HgSc4Sb4Se (R3m)

This crystal was derived from HgGa4Sb4Se (R3m; itself a constructed crystal) by replacing Ga by Sc.

r2SCAN: meta-GGA DFT (VASP), gave the structure
HSE06: hybrid DFT (VASP), at the r2SCAN geometry
PBEsol: plane-wave DFT (VASP), relaxed for itself

Computing times, on virtual CPUs of a shared AMD EPYC server
Method | k-points | One run
r2SCAN (VASP) | 6×6×6 | 4.5 min on 4 CPUs
PBEsol (VASP) | 6×6×6 | 3.3 min on 2 CPUs
rMS-RPBEl (VASP) | 6×6×6 | 8.6 min on 2 CPUs
revM06 (VASP) | 3×3×3 | 11 min on 12 CPUs
HSE06 (VASP) | 3×3×3 | 9.2 min on 12 CPUs
One run is the wall time to compute the 10-atom cell from scratch, at fixed geometry with those k-points, plus any analysis of its bands, orbitals and charges, which differs between methods.

Spin-orbit coupling is left out of the properties listed below, though the crystal holds Hg and Sb.

The crystal is trigonal, R3m (No. 160, hexagonal axes), with a = 4.623 Å, c = 56.301 Å. Its sites are Sc 3a (0, 0, 0.1999), 3a (0, 0, 0.3966), 3a (0, 0, 0.6017), 3a (0, 0, 0.7981); Se 3a (0, 0, 0.3510); Sb 3a (0, 0, 0.1493), 3a (0, 0, 0.5510), 3a (0, 0, 0.7476), 3a (0, 0, 0.9519); Hg 3a (0, 0, 0.0005). Hg has 1 Sb at 2.74 and 3 Se at 2.84 Å.

Property | Method and value
Band gap (eV) | r2SCAN gives 1.03, HSE06 gives 1.55, PBEsol gives 0.60
Formation energy (eV/atom) | r2SCAN gives −0.600, PBEsol gives −0.380
Volume per atom (Å³) | r2SCAN gives 34.74, PBEsol gives 33.60
Harmonic-mean electron mass (m_e) | r2SCAN gives 0.339, PBEsol gives 0.274
Harmonic-mean hole mass (m_e) | r2SCAN gives 1.66, PBEsol gives 1.47

In r2SCAN the gap is indirect; the valence edge is mainly Sb p and Sc d; the conduction edge is mainly Hg s and Sc d. revM06 typically makes a semiconductor's gap 1.3 eV too wide. The hybrid revM06 in the program VASP disagrees on the band gap, giving 3.01 eV.

At 0 K, the machine-learned potential PET-MAD-S 1.6+D3(BJ) finds a vibration that is very soft or unstable.